Relaxed surfaces of Sc2V3Si4 (P21/c)

Miller indices refer to the conventional cell with roughly a = 6.6 Å, b = 6.6 Å, c = 6.5 Å, beta = 109.5°. A slab's termination, or an adsorbate's site, needn't be the most stable one. Unless it was free, the lattice is the bulk crystal's, which may come from another functional.

A (100) slab (8 Sc, 16 Si and 12 V atoms), relaxed in r2SCAN:
36
Lattice="6.4871 0 0 0 6.601 0 0 0 26.3274" pbc="T T F"
Si 3.045 3.551 7.46
Si 6.289 6.351 7.46
Sc 2.1 1.041 8.019
Sc 5.344 2.26 8.019
V 1.092 4.521 8.522
V 4.335 5.38 8.522
Si 4.053 0.858 9.943
Si 0.809 2.442 9.943
V 6.466 0.004 10.099
V 3.222 3.297 10.099
Si 5.634 4.136 10.078
Si 2.39 5.766 10.078
V 2.117 1.172 11.541
V 5.361 2.128 11.541
Sc 1.073 4.41 11.98
Sc 4.317 5.492 11.98
Si 0.025 0.258 12.664
Si 3.268 3.042 12.664
Si 5.412 3.559 13.664
Si 2.169 6.343 13.664
Sc 4.364 1.109 14.347
Sc 1.12 2.191 14.347
V 3.32 4.473 14.786
V 0.076 5.429 14.786
Si 6.29 0.836 16.25
Si 3.047 2.465 16.25
V 5.458 3.304 16.228
V 2.215 6.597 16.228
Si 1.384 4.159 16.385
Si 4.628 5.743 16.385
V 4.345 1.221 17.805
V 1.102 2.08 17.805
Sc 3.337 4.341 18.309
Sc 0.093 5.56 18.309
Si 2.392 0.25 18.868
Si 5.635 3.05 18.868

A (110) slab (24 Sc, 48 Si and 36 V atoms), relaxed in r2SCAN with the first 36 atoms held:
108
Lattice="6.4871 0 0 2.0999 18.1578 0 0 0 27.4895" pbc="T T F"
Sc 2.167 6.946 11.982
Sc 6.461 16.025 11.982
Si 3.274 0.431 12.08
Si 2.406 4.157 12.077
Si 7.568 9.51 12.08
Si 6.699 13.236 12.077
Sc 1.076 1.873 12.546
Sc 5.37 10.952 12.546
V 6.487 4.799 12.632
V 4.293 13.878 12.632
Sc 5.411 7.726 12.718
Sc 3.217 16.805 12.718
Si 5.407 0.089 13.185
Si 4.081 5.441 13.188
Si 3.213 9.168 13.185
Si 1.888 14.52 13.188
Sc 4.32 2.653 13.283
Sc 2.126 11.732 13.283
Si 0.838 6.607 14.289
Si 5.131 15.686 14.289
V 2.138 4.597 14.532
V 6.431 13.676 14.532
V 3.299 0.005 14.588
V 1.106 9.084 14.588
Si 6.518 3.202 14.696
Si 4.324 12.281 14.696
V 3.244 7.199 14.898
V 7.537 16.278 14.898
Si 2.163 2.118 15.101
Si 6.457 11.197 15.101
V 5.381 5.315 15.209
V 3.188 14.394 15.209
V 6.543 0.722 15.265
V 4.349 9.801 15.265
Si 5.649 7.791 15.508
Si 3.456 16.87 15.508
Si 6.622 8.482 7.449
Si 4.428 17.561 7.449
Sc 2.091 2.119 7.495
Si 1.023 4.611 7.512
Sc 6.385 11.198 7.495
Si 5.316 13.69 7.512
Sc 5.424 6.196 8.047
Sc 3.231 15.275 8.047
Sc 5.457 2.917 8.243
Sc 3.263 11.996 8.243
V 0.068 0.01 8.301
V 4.362 9.089 8.301
Si 4.079 0.619 8.525
Si 3.205 4.355 8.521
Si 1.885 9.698 8.525
Si 7.498 13.434 8.521
Sc 2.1 6.934 8.712
Sc 6.393 16.013 8.712
Si 0.85 1.821 9.787
Si 5.143 10.9 9.787
V 1.108 4.298 10.047
V 6.45 8.875 9.997
V 5.401 13.377 10.047
V 4.256 17.954 9.997
Si 4.306 7.458 10.185
Si 2.112 16.537 10.185
V 3.257 2.412 10.341
V 7.551 11.491 10.341
Si 6.451 6.397 10.582
Si 4.257 15.476 10.582
V 5.356 0.515 10.659
V 4.322 4.995 10.699
V 3.162 9.594 10.659
V 2.128 14.073 10.699
Si 5.652 3.004 10.985
Si 3.458 12.083 10.985
Sc 4.344 2.674 16.536
Sc 2.15 11.753 16.536
Si 3.276 5.259 16.603
Si 2.427 8.934 16.578
Si 7.57 14.338 16.603
Si 6.72 18.013 16.578
Sc 1.073 6.67 17.1
Sc 5.367 15.749 17.1
V 2.223 0.516 17.224
V 6.517 9.595 17.224
Sc 1.138 3.447 17.276
Sc 5.431 12.526 17.276
Si 6.259 1.159 17.682
Si 5.381 4.891 17.731
Si 4.066 10.238 17.682
Si 3.187 13.97 17.731
Sc 4.382 7.477 17.922
Sc 2.188 16.556 17.922
V 4.301 0.333 18.956
Si 3.071 2.362 18.993
V 2.108 9.411 18.956
Si 7.364 11.441 18.993
V 3.18 4.807 19.078
V 7.473 13.886 19.078
V 5.485 2.92 19.355
Si 6.659 7.959 19.386
V 3.292 11.999 19.355
Si 4.466 17.038 19.386
V 1.112 0.977 19.609
V 5.406 10.056 19.609
V 6.701 5.455 19.685
Si 2.309 7.018 19.674
V 4.507 14.533 19.685
Si 6.603 16.096 19.674
Si 1.334 3.401 20.183
Si 5.628 12.48 20.183

A (30-2) slab (24 Sc, 48 Si and 36 V atoms), relaxed in r2SCAN:
108
Lattice="6.601 0 0 0 19.5612 0 0 0 26.247" pbc="T T F"
Si 4.23 7.859 7.318
Si 5.671 17.639 7.319
V 4.437 5.36 7.631
V 5.464 15.141 7.631
Sc 1.082 4.308 7.839
Sc 2.219 14.088 7.839
Si 3.57 3.12 7.937
Si 6.332 12.9 7.937
Sc 4.52 0.39 7.999
Si 0.361 1.58 7.966
Sc 5.382 10.171 7.999
Si 2.939 11.36 7.966
V 6.568 7.279 8.055
V 3.334 17.06 8.055
Si 2.429 6.621 8.258
Si 0.871 16.402 8.258
V 2.219 9.065 8.472
V 1.082 18.845 8.472
V 5.461 2.944 9.539
Si 5.795 5.422 9.539
V 4.441 12.725 9.539
Si 4.107 15.202 9.539
Sc 2.238 1.881 9.923
Si 0.241 8.954 9.933
Sc 1.063 11.662 9.923
Si 3.059 18.735 9.934
V 3.307 4.795 9.996
V 6.595 14.576 9.996
Si 6.353 0.662 10.079
Sc 4.384 7.681 10.099
Si 3.548 10.443 10.079
Sc 5.518 17.462 10.099
Si 0.874 4.113 10.543
V 1.188 6.62 10.45
Si 2.427 13.894 10.544
V 2.113 16.401 10.451
V 4.458 0.459 11.626
Si 4.169 2.95 11.591
V 5.443 10.24 11.626
Si 5.732 12.731 11.591
Si 3.048 6.411 12.04
Sc 2.166 9.153 11.958
Si 0.252 16.192 12.04
Sc 1.134 18.934 11.959
V 0.021 2.288 12.103
Si 6.334 7.929 12.112
V 3.28 12.069 12.103
Si 3.568 17.71 12.113
Sc 5.495 5.185 12.218
Sc 4.407 14.966 12.218
Si 2.467 1.615 12.609
V 2.15 4.103 12.565
Si 0.834 11.395 12.609
V 1.151 13.883 12.565
Si 5.768 0.45 13.638
Si 4.134 10.231 13.638
V 4.451 7.742 13.682
V 5.45 17.523 13.682
Sc 1.106 6.66 14.029
Sc 2.194 16.44 14.029
Si 0.267 3.916 14.134
V 6.581 9.557 14.144
Si 3.033 13.696 14.135
V 3.321 19.338 14.144
Si 3.553 5.434 14.207
Si 6.349 15.214 14.207
Sc 4.435 2.692 14.288
Sc 5.467 12.472 14.289
V 1.158 1.605 14.621
V 2.143 11.386 14.621
Si 2.432 8.895 14.656
Si 0.869 18.675 14.656
Si 5.727 7.732 15.703
Si 4.175 17.512 15.704
V 5.413 5.225 15.796
V 4.488 15.005 15.797
Sc 2.217 4.164 16.148
Sc 1.084 13.945 16.148
Si 3.053 1.402 16.168
Si 0.248 11.183 16.168
Sc 5.538 0.183 16.324
Si 6.36 2.891 16.313
V 3.294 7.05 16.251
Sc 4.363 9.964 16.324
Si 3.542 12.671 16.314
V 0.007 16.83 16.251
Si 0.807 6.423 16.708
V 1.141 8.901 16.708
Si 2.494 16.204 16.708
V 2.16 18.681 16.708
V 4.382 2.781 17.775
V 5.519 12.561 17.775
Si 4.171 5.224 17.989
Si 5.73 15.004 17.989
Sc 1.219 1.675 18.248
V 0.033 4.566 18.192
Sc 2.082 11.455 18.248
V 3.267 14.346 18.192
Si 3.662 0.485 18.281
Si 3.031 8.725 18.31
Si 6.24 10.265 18.281
Si 0.269 18.506 18.31
Sc 5.519 7.537 18.408
Sc 4.382 17.318 18.408
V 2.164 6.485 18.616
V 1.137 16.265 18.616
Si 2.371 3.987 18.928
Si 0.929 13.767 18.929

A (001) slab (16 Sc, 32 Si and 24 V atoms), relaxed in r2SCAN:
72
Lattice="6.601 0 0 0 13.2159 0 0 0 27.1384" pbc="T T F"
V 6.598 13.183 7.59
Sc 4.359 2.123 7.869
Sc 4.451 8.881 7.891
Si 2.481 0.237 8.122
Si 2.631 6.964 8.119
Si 6.343 10.724 8.197
Si 6.209 3.968 8.291
V 1.122 2.168 9.019
V 4.41 5.541 9.018
V 1.195 8.766 9.001
V 4.445 12.198 9.044
Si 5.731 0.861 9.748
Si 3.03 3.531 9.689
Si 5.763 7.414 9.664
Si 3.041 10.168 9.69
Sc 1.134 5.501 9.947
Sc 1.114 12.095 10.081
V 3.294 1.067 10.501
V 3.309 7.699 10.522
Sc 5.483 3.286 10.923
Sc 5.503 9.867 10.877
Si 0.843 1.309 11.323
Si 3.528 5.227 11.324
Si 0.848 7.894 11.29
Si 3.554 11.832 11.347
V 2.135 3.208 12.015
V 5.44 6.615 12.041
V 2.143 9.805 12.011
V 5.444 0.012 12.072
Si 0.274 4.635 12.725
Si 0.264 11.227 12.725
Si 4.137 1.902 12.77
Si 4.159 8.518 12.769
Sc 2.189 6.572 13.194
Sc 2.181 13.172 13.196
V 6.595 2.155 13.576
V 0.006 8.76 13.562
Sc 4.412 4.343 13.944
Sc 4.42 10.958 13.943
Si 2.442 2.397 14.37
Si 6.327 6.28 14.413
Si 2.465 9.012 14.368
Si 6.337 12.904 14.414
V 4.458 1.109 15.128
V 1.161 4.3 15.098
V 4.466 7.707 15.124
V 1.157 10.903 15.067
Si 5.753 3.021 15.849
Si 3.073 5.687 15.815
Si 5.758 9.606 15.815
Si 3.047 12.299 15.791
Sc 1.118 7.629 16.215
Sc 1.098 1.047 16.262
V 3.292 3.216 16.616
V 3.307 9.848 16.638
Sc 5.487 12.035 17.058
Sc 5.467 5.414 17.192
Si 3.56 0.746 17.449
Si 3.57 7.384 17.449
Si 0.87 10.054 17.391
Si 0.838 3.501 17.475
V 5.406 2.149 18.138
V 2.191 5.374 18.121
V 5.479 8.747 18.119
V 2.156 11.933 18.095
Si 0.392 6.947 18.847
Si 0.258 0.19 18.941
Si 3.97 3.951 19.019
Si 4.12 10.679 19.017
Sc 2.15 2.033 19.247
Sc 2.242 8.792 19.27
V 0.003 10.948 19.549
